Relaxed structures from a DFT study of Al(N(CH3)2)Br adsorbed on Al/Sc-terminated Al3Sc(111)

They can include metastable forms and reference structures, such as a clean host or a free molecule. Learned potentials proposed many of the starting structures, and made any amorphous part.

A slab (Al49BrC2H6NSc16), relaxed in rev-vdW-DF2 with the first 32 atoms held:
75
Lattice="11.5808 0 0 -5.7904 10.0292 0 0 0 25" pbc="T T F"
Sc 0 0 6
Al 2.895 0 6
Sc 5.79 0 6
Al 8.686 0 6
Al -1.448 2.507 6
Al 1.448 2.507 6
Al 4.343 2.507 6
Al 7.238 2.507 6
Sc -2.895 5.015 6
Al 0 5.015 6
Sc 2.895 5.015 6
Al 5.79 5.015 6
Al -4.343 7.522 6
Al -1.448 7.522 6
Al 1.448 7.522 6
Al 4.343 7.522 6
Al 1.448 0.836 8.364
Al 4.343 0.836 8.364
Al 7.238 0.836 8.364
Al 10.133 0.836 8.364
Sc 0 3.343 8.364
Al 2.895 3.343 8.364
Sc 5.79 3.343 8.364
Al 8.686 3.343 8.364
Al -1.448 5.85 8.364
Al 1.448 5.85 8.364
Al 4.343 5.85 8.364
Al 7.238 5.85 8.364
Sc -2.895 8.358 8.364
Al 0 8.358 8.364
Sc 2.895 8.358 8.364
Al 5.79 8.358 8.364
Sc 2.891 1.67 10.704
Sc 8.68 1.683 10.712
Sc -0.009 6.692 10.708
Sc 5.793 6.69 10.709
Al -0.001 1.72 10.774
Al 5.783 1.723 10.779
Al -1.427 4.169 10.755
Al 1.444 4.176 10.796
Al 4.334 4.179 10.792
Al 7.205 4.165 10.761
Al -2.897 6.726 10.766
Al 2.892 6.718 10.831
Al -4.323 9.185 10.757
Al -1.478 9.182 10.763
Al 1.468 9.195 10.764
Al 4.312 9.193 10.764
Sc 0.005 0.008 13.062
Sc 5.782 0.008 13.069
Al -0.048 4.963 13.148
Al 5.824 4.958 13.149
Sc 8.681 5.011 13.051
Al -1.438 2.519 13.249
Al 1.42 2.494 13.22
Al 4.367 2.503 13.212
Al -1.488 7.54 13.235
Al 1.327 7.534 13.18
Al 4.47 7.528 13.194
Al -4.302 7.552 13.221
Al -2.904 10.015 13.244
Al 2.888 10.001 13.205
Al 7.227 2.512 13.265
Sc 2.891 5.025 13.309
Al 2.885 7.094 15.26
N 2.888 5.235 15.651
H 0.774 5.161 15.924
H 5.001 5.155 15.925
H 1.627 3.644 16.311
H 4.143 3.642 16.317
C 1.692 4.747 16.367
C 4.082 4.745 16.369
Br 2.881 8.448 17.112
H 1.724 5.038 17.434
H 4.049 5.039 17.435

A slab (Al49BrC2H6NSc16), relaxed in rev-vdW-DF2 with the first 32 atoms held:
75
Lattice="11.5808 0 0 -5.7904 10.0292 0 0 0 25" pbc="T T F"
Sc 0 0 6
Al 2.895 0 6
Sc 5.79 0 6
Al 8.686 0 6
Al -1.448 2.507 6
Al 1.448 2.507 6
Al 4.343 2.507 6
Al 7.238 2.507 6
Sc -2.895 5.015 6
Al 0 5.015 6
Sc 2.895 5.015 6
Al 5.79 5.015 6
Al -4.343 7.522 6
Al -1.448 7.522 6
Al 1.448 7.522 6
Al 4.343 7.522 6
Al 1.448 0.836 8.364
Al 4.343 0.836 8.364
Al 7.238 0.836 8.364
Al 10.133 0.836 8.364
Sc 0 3.343 8.364
Al 2.895 3.343 8.364
Sc 5.79 3.343 8.364
Al 8.686 3.343 8.364
Al -1.448 5.85 8.364
Al 1.448 5.85 8.364
Al 4.343 5.85 8.364
Al 7.238 5.85 8.364
Sc -2.895 8.358 8.364
Al 0 8.358 8.364
Sc 2.895 8.358 8.364
Al 5.79 8.358 8.364
Sc 2.887 1.677 10.708
Sc 8.688 1.675 10.708
Sc -0.004 6.685 10.704
Sc 5.785 6.697 10.712
Al -0.002 1.712 10.766
Al 5.788 1.704 10.831
Al -1.427 4.171 10.757
Al 1.418 4.168 10.763
Al 4.363 4.181 10.764
Al 7.207 4.179 10.764
Al -2.895 6.736 10.774
Al 2.888 6.737 10.779
Al -4.322 9.183 10.755
Al -1.451 9.191 10.796
Al 1.439 9.194 10.792
Al 4.31 9.18 10.761
Sc -2.89 5.024 13.062
Sc 2.887 5.023 13.069
Al -2.943 9.978 13.148
Al 2.929 9.973 13.149
Sc 5.786 10.026 13.051
Al -1.406 2.538 13.221
Al 1.408 2.526 13.235
Al 4.222 2.519 13.181
Al 7.367 2.514 13.192
Al -0.008 5.001 13.243
Al 5.783 4.985 13.207
Al -4.333 7.534 13.249
Al -1.474 7.51 13.22
Al 1.472 7.519 13.212
Sc 5.786 0.013 13.308
Al 4.332 7.527 13.266
Al 5.784 2.086 15.258
N 5.786 0.227 15.648
H 7.899 0.144 15.921
H 3.672 0.157 15.926
H -1.267 8.668 16.311
H 1.249 8.662 16.312
C -1.2 9.77 16.367
C 1.189 9.764 16.366
Br 5.785 3.441 17.109
H 4.625 0.031 17.434
H 6.949 0.028 17.432

A slab (Al49BrC2H6NSc16), relaxed in rev-vdW-DF2 with the first 32 atoms held:
75
Lattice="11.5808 0 0 -5.7904 10.0292 0 0 0 25" pbc="T T F"
Sc 0 0 6
Al 2.895 0 6
Sc 5.79 0 6
Al 8.686 0 6
Al -1.448 2.507 6
Al 1.448 2.507 6
Al 4.343 2.507 6
Al 7.238 2.507 6
Sc -2.895 5.015 6
Al 0 5.015 6
Sc 2.895 5.015 6
Al 5.79 5.015 6
Al -4.343 7.522 6
Al -1.448 7.522 6
Al 1.448 7.522 6
Al 4.343 7.522 6
Al 1.448 0.836 8.364
Al 4.343 0.836 8.364
Al 7.238 0.836 8.364
Al 10.133 0.836 8.364
Sc 0 3.343 8.364
Al 2.895 3.343 8.364
Sc 5.79 3.343 8.364
Al 8.686 3.343 8.364
Al -1.448 5.85 8.364
Al 1.448 5.85 8.364
Al 4.343 5.85 8.364
Al 7.238 5.85 8.364
Sc -2.895 8.358 8.364
Al 0 8.358 8.364
Sc 2.895 8.358 8.364
Al 5.79 8.358 8.364
Sc 2.897 1.663 10.712
Sc 8.677 1.676 10.713
Al -1.454 4.162 10.725
Sc 5.799 6.688 10.712
Al 1.459 9.207 10.724
Al -0.001 1.703 10.774
Al 5.784 1.724 10.761
Al 1.424 4.165 10.786
Al 4.337 4.183 10.796
Al 7.189 4.159 10.761
Al -2.908 6.709 10.752
Sc -0.025 6.701 10.802
Al 2.895 6.713 10.786
Al -4.307 9.173 10.762
Al -1.474 9.193 10.752
Al 4.315 9.178 10.774
Sc 5.812 0.018 13.025
Sc 8.68 4.987 13.025
Sc -5.761 10.012 13.047
Al -0.057 4.791 13.105
Al 1.614 7.682 13.103
Al 8.723 0.024 13.248
Al 4.363 2.532 13.247
Al 10.131 2.463 13.248
Sc 2.847 5.043 13.163
Al 5.779 4.985 13.247
Al -4.282 7.51 13.22
Al -2.855 9.983 13.219
Al 1.465 2.447 13.251
Al 7.216 2.52 13.263
Al 4.405 7.536 13.252
Al -1.427 7.509 13.536
Al 0.751 6.253 15.128
N -0.91 7.221 15.51
H 0.084 9.094 15.743
H -2.047 5.434 15.762
C -1.888 6.402 16.268
H -2.857 6.924 16.346
C -0.679 8.482 16.257
H -1.61 9.067 16.334
Br 1.769 5.66 17.119
H -1.515 6.189 17.285
H -0.305 8.271 17.274

A slab (Al49BrC2H6NSc16), relaxed in rev-vdW-DF2 with the first 32 atoms held:
75
Lattice="11.5808 0 0 -5.7904 10.0292 0 0 0 25" pbc="T T F"
Sc 0 0 6
Al 2.895 0 6
Sc 5.79 0 6
Al 8.686 0 6
Al -1.448 2.507 6
Al 1.448 2.507 6
Al 4.343 2.507 6
Al 7.238 2.507 6
Sc -2.895 5.015 6
Al 0 5.015 6
Sc 2.895 5.015 6
Al 5.79 5.015 6
Al -4.343 7.522 6
Al -1.448 7.522 6
Al 1.448 7.522 6
Al 4.343 7.522 6
Al 1.448 0.836 8.364
Al 4.343 0.836 8.364
Al 7.238 0.836 8.364
Al 10.133 0.836 8.364
Sc 0 3.343 8.364
Al 2.895 3.343 8.364
Sc 5.79 3.343 8.364
Al 8.686 3.343 8.364
Al -1.448 5.85 8.364
Al 1.448 5.85 8.364
Al 4.343 5.85 8.364
Al 7.238 5.85 8.364
Sc -2.895 8.358 8.364
Al 0 8.358 8.364
Sc 2.895 8.358 8.364
Al 5.79 8.358 8.364
Sc 2.9 1.67 10.706
Sc 8.682 1.674 10.724
Sc -0.005 6.689 10.705
Sc 5.794 6.682 10.706
Al -0.001 1.685 10.811
Al 5.79 1.701 10.768
Al -1.427 4.18 10.752
Al 1.417 4.164 10.758
Al 4.375 4.161 10.759
Al 7.212 4.164 10.768
Al -2.9 6.727 10.775
Al 2.893 6.72 10.759
Al -4.344 9.194 10.802
Al -1.485 9.177 10.775
Al 1.457 9.175 10.752
Al 4.33 9.188 10.811
Sc 2.902 5.011 13.042
Sc -2.893 5.016 13.068
Sc -0.001 10.027 13.067
Al 7.235 2.509 13.224
Al -1.402 2.594 13.177
Al 1.473 2.56 13.169
Al 0.007 5.011 13.226
Al -4.293 7.518 13.204
Al 1.454 7.517 13.226
Al 4.31 7.475 13.17
Al 2.843 9.946 13.176
Al -2.867 9.989 13.205
Sc 0 0.001 13.313
Al 4.369 2.524 13.253
Al 5.789 4.984 13.253
Al -1.449 7.523 13.266
Al 9.806 1.021 15.298
N 11.425 0.095 15.66
H 0.958 1.894 15.931
H 4.659 8.247 15.933
H 1.859 0.399 16.297
H 6.405 8.239 16.298
C 0.869 0.888 16.368
C 5.478 8.839 16.369
Br 8.664 1.68 17.177
H 0.614 0.998 17.439
H 5.254 9.004 17.44

A slab (Al49BrC2H6NSc16), relaxed in rev-vdW-DF2 with the first 32 atoms held:
75
Lattice="11.5808 0 0 -5.7904 10.0292 0 0 0 25" pbc="T T F"
Sc 0 0 6
Al 2.895 0 6
Sc 5.79 0 6
Al 8.686 0 6
Al -1.448 2.507 6
Al 1.448 2.507 6
Al 4.343 2.507 6
Al 7.238 2.507 6
Sc -2.895 5.015 6
Al 0 5.015 6
Sc 2.895 5.015 6
Al 5.79 5.015 6
Al -4.343 7.522 6
Al -1.448 7.522 6
Al 1.448 7.522 6
Al 4.343 7.522 6
Al 1.448 0.836 8.364
Al 4.343 0.836 8.364
Al 7.238 0.836 8.364
Al 10.133 0.836 8.364
Sc 0 3.343 8.364
Al 2.895 3.343 8.364
Sc 5.79 3.343 8.364
Al 8.686 3.343 8.364
Al -1.448 5.85 8.364
Al 1.448 5.85 8.364
Al 4.343 5.85 8.364
Al 7.238 5.85 8.364
Sc -2.895 8.358 8.364
Al 0 8.358 8.364
Sc 2.895 8.358 8.364
Al 5.79 8.358 8.364
Sc 8.694 1.674 10.712
Al 4.354 4.192 10.724
Sc 0.002 6.678 10.712
Sc 5.782 6.691 10.713
Al -4.349 9.177 10.725
Al -0.013 1.694 10.752
Sc 2.87 1.686 10.802
Al 5.79 1.699 10.786
Al -1.411 4.158 10.763
Al 1.421 4.178 10.752
Al 7.21 4.163 10.774
Al -2.896 6.718 10.774
Al 2.888 6.738 10.761
Al -1.471 9.18 10.786
Al 1.441 9.197 10.796
Al 4.294 9.173 10.761
Sc -2.865 4.997 13.047
Sc 2.917 5.032 13.025
Sc 5.786 10.001 13.025
Al 4.509 2.667 13.104
Al -2.951 9.806 13.105
Sc 5.742 0.028 13.163
Al -1.387 2.495 13.22
Al 0.041 4.968 13.22
Al 5.828 5.038 13.248
Al 1.468 7.546 13.247
Al 7.236 7.477 13.248
Al 2.884 9.999 13.247
Al 7.3 2.522 13.251
Al -1.429 7.461 13.251
Al 4.321 7.534 13.263
Al 1.469 2.494 13.536
Al 3.647 1.237 15.129
N 1.983 2.202 15.511
H 2.975 4.074 15.75
H 0.851 0.411 15.758
C 1.006 1.38 16.266
H 0.037 1.899 16.343
C 2.212 3.461 16.261
H 1.28 4.045 16.337
Br 4.667 0.647 17.12
H 1.379 1.165 17.283
H 2.585 3.248 17.278
